Relaxed structures: I4/mmm ZrH2(101) on Im-3m W(111)

7 cells of ZrH2(101) on 4 of W(111), with [15-1] along [10-1]; the film is strained by +3.3% and −3.7% in the plane and +0.5% along its normal. The learned potential PET-MAD placed the film on the substrate, for up to three pairs of terminations. DFT then relaxed up to 6 Å on each side of the interface, with the rest of the substrate held and the rest of the film rigid, and the same atoms of each slab alone.

The interface (56 H, 52 W and 28 Zr atoms), relaxed in r2SCAN+rVV10:
136
Lattice="8.9346 0 0 -4.4673 7.7376 0 0 0 35.84" pbc="T T F"
W -2.229 3.865 6.878
W 2.238 3.865 6.878
W -4.463 7.734 6.878
W 0.005 7.734 6.878
W 2.24 1.286 7.608
W 6.708 1.286 7.608
W 0.007 5.154 7.608
W 4.474 5.154 7.608
W 0.004 2.573 8.396
W 4.471 2.573 8.396
W -2.229 6.442 8.396
W 2.238 6.442 8.396
W -2.23 3.867 9.366
W 2.238 3.867 9.366
W -4.463 7.735 9.366
W 0.004 7.735 9.366
W 2.237 1.288 10.281
W 6.704 1.288 10.281
W 0.003 5.157 10.281
W 4.47 5.157 10.281
W 0.002 2.579 11.191
W 4.469 2.579 11.191
W -2.232 6.447 11.191
W 2.235 6.447 11.191
W 0 0 12.114
W 4.467 0 12.114
W -2.234 3.869 12.114
W 2.234 3.869 12.114
W 2.238 1.291 13.042
W 6.706 1.29 13.03
W 0.006 5.153 13.04
W 4.471 5.153 13.04
W 0.01 2.586 13.941
W 4.463 2.577 13.94
W -2.232 6.446 13.942
W 2.243 6.439 13.934
W -0.003 0.008 14.822
W 6.702 3.858 14.821
W 0.01 7.736 14.818
W 2.238 3.872 14.86
W 6.715 1.279 15.746
W 2.241 1.277 15.779
W 4.479 5.146 15.78
W 0.017 5.169 15.777
W 0.014 2.583 16.674
W 4.476 2.573 16.669
W -2.242 6.431 16.659
W 2.244 6.451 16.66
W 4.512 0.092 17.467
W -2.15 3.815 17.451
W 2.258 3.888 17.482
W 4.408 7.68 17.452
H 3.102 2.655 18.79
H 0.826 3.836 18.861
H 3.215 5.144 18.946
Zr 2.111 0.791 18.98
Zr -0.306 5.584 18.99
H -0.248 0.741 19.13
H 6.239 3.239 19.138
H 0.86 7.606 19.128
Zr 5.328 5.229 19.387
H -2.1 6.53 19.442
Zr 4.883 1.813 19.706
Zr -0.774 2.65 19.697
Zr 2.787 7.081 19.692
Zr 2.308 3.864 20.235
H 6.765 1.277 20.446
H -1.537 4.551 20.41
H 3.567 0.441 20.459
H 1.121 2.217 20.47
H 4.319 3.664 20.509
H 1.432 5.687 20.46
H 4.689 6.839 20.468
H 5.514 5.059 21.731
H 1.618 0.555 21.804
H -0.903 2.772 21.834
H -0.329 6.18 21.767
H 2.861 7.232 21.846
H 4.864 1.753 21.851
H 2.268 3.929 22.214
Zr -1.529 4.671 22.444
Zr 3.522 0.289 22.456
Zr 6.739 1.333 22.545
Zr 4.811 6.845 22.474
Zr 0.981 2.361 22.592
Zr 4.272 3.588 22.6
Zr 1.543 5.822 22.567
H -2.198 6.523 23.205
H -0.31 0.936 23.262
H 2.931 2.117 23.295
H 6.164 3.205 23.258
H 0.332 4.289 23.283
H 3.516 5.433 23.287
H 0.95 7.67 23.261
H 3.525 0.328 24.663
H 6.715 1.433 24.663
H 0.972 2.539 24.663
H 4.163 3.644 24.663
H -1.581 4.749 24.663
H 1.61 5.855 24.663
H 4.801 6.96 24.663
Zr -0.309 1.081 25.349
Zr 2.882 2.186 25.349
Zr 6.072 3.292 25.349
Zr 0.329 4.397 25.349
Zr 3.52 5.502 25.349
Zr -2.224 6.608 25.349
Zr 0.967 7.713 25.349
H 1.597 0.739 26.123
H 4.788 1.844 26.123
H -0.956 2.949 26.123
H 2.235 4.055 26.123
H 5.426 5.16 26.123
H -0.318 6.265 26.123
H 2.873 7.371 26.123
H 5.379 0.119 27.497
H -0.365 1.224 27.497
H 2.826 2.329 27.497
H 6.017 3.435 27.497
H 0.273 4.54 27.497
H 3.464 5.646 27.497
H -2.28 6.751 27.497
Zr 1.547 0.87 28.172
Zr 4.738 1.975 28.172
Zr -1.006 3.081 28.172
Zr 2.185 4.186 28.172
Zr 5.376 5.291 28.172
Zr -0.368 6.397 28.172
Zr 2.823 7.502 28.172
H 3.459 0.511 29.018
H 6.65 1.616 29.018
H 0.906 2.722 29.018
H 4.097 3.827 29.018
H -1.647 4.933 29.018
H 1.544 6.038 29.018
H 4.735 7.143 29.018

The strained slab of I4/mmm ZrH2(101) alone (56 H and 28 Zr atoms), relaxed in r2SCAN+rVV10:
84
Lattice="8.9346 0 0 -4.4673 7.7376 0 0 0 24" pbc="T T F"
H -0.207 0.743 6.922
H 2.984 1.849 6.922
H 6.175 2.954 6.922
H 0.431 4.06 6.922
H 3.622 5.165 6.922
H -2.121 6.27 6.922
H 1.07 7.376 6.922
Zr 1.711 0.372 7.767
Zr 4.902 1.477 7.767
Zr -0.841 2.582 7.767
Zr 2.349 3.688 7.767
Zr 5.54 4.793 7.767
Zr -0.203 5.898 7.767
Zr 2.988 7.004 7.767
H 3.62 0.019 8.45
H 6.811 1.124 8.449
H 1.067 2.23 8.45
H 4.258 3.335 8.45
H -1.486 4.44 8.45
H 1.705 5.546 8.45
H 4.896 6.651 8.45
H 1.665 0.479 9.813
H 4.856 1.585 9.813
H -0.888 2.69 9.813
H 2.303 3.796 9.813
H 5.494 4.901 9.813
H -0.25 6.006 9.813
H 2.941 7.112 9.813
Zr 3.572 0.13 10.581
Zr 6.763 1.235 10.581
Zr 1.019 2.34 10.581
Zr 4.21 3.446 10.581
Zr -1.534 4.551 10.581
Zr 1.657 5.656 10.581
Zr 4.848 6.762 10.581
H -0.261 0.891 11.288
H 2.93 1.997 11.288
H 6.121 3.102 11.288
H 0.377 4.207 11.288
H 3.568 5.313 11.288
H -2.175 6.418 11.288
H 1.016 7.524 11.288
H 3.548 0.286 12.693
H 6.739 1.392 12.693
H 0.995 2.497 12.693
H 4.186 3.603 12.693
H -1.557 4.708 12.693
H 1.633 5.813 12.693
H 4.824 6.919 12.693
Zr -0.286 1.04 13.379
Zr 2.905 2.145 13.379
Zr 6.096 3.25 13.379
Zr 0.352 4.356 13.379
Zr 3.543 5.461 13.379
Zr -2.2 6.566 13.379
Zr 0.99 7.672 13.379
H 1.62 0.697 14.153
H 4.811 1.803 14.153
H -0.932 2.908 14.153
H 2.259 4.013 14.153
H 5.449 5.119 14.153
H -0.294 6.224 14.153
H 2.897 7.329 14.153
H 5.402 0.077 15.527
H -0.342 1.183 15.527
H 2.849 2.288 15.527
H 6.04 3.393 15.527
H 0.297 4.499 15.527
H 3.488 5.604 15.527
H -2.256 6.71 15.527
Zr 1.57 0.828 16.202
Zr 4.761 1.934 16.202
Zr -0.983 3.039 16.202
Zr 2.208 4.144 16.202
Zr 5.399 5.25 16.202
Zr -0.344 6.355 16.202
Zr 2.846 7.461 16.202
H 3.482 0.47 17.048
H 6.673 1.575 17.048
H 0.93 2.68 17.048
H 4.12 3.786 17.048
H -1.623 4.891 17.048
H 1.568 5.997 17.048
H 4.759 7.102 17.048
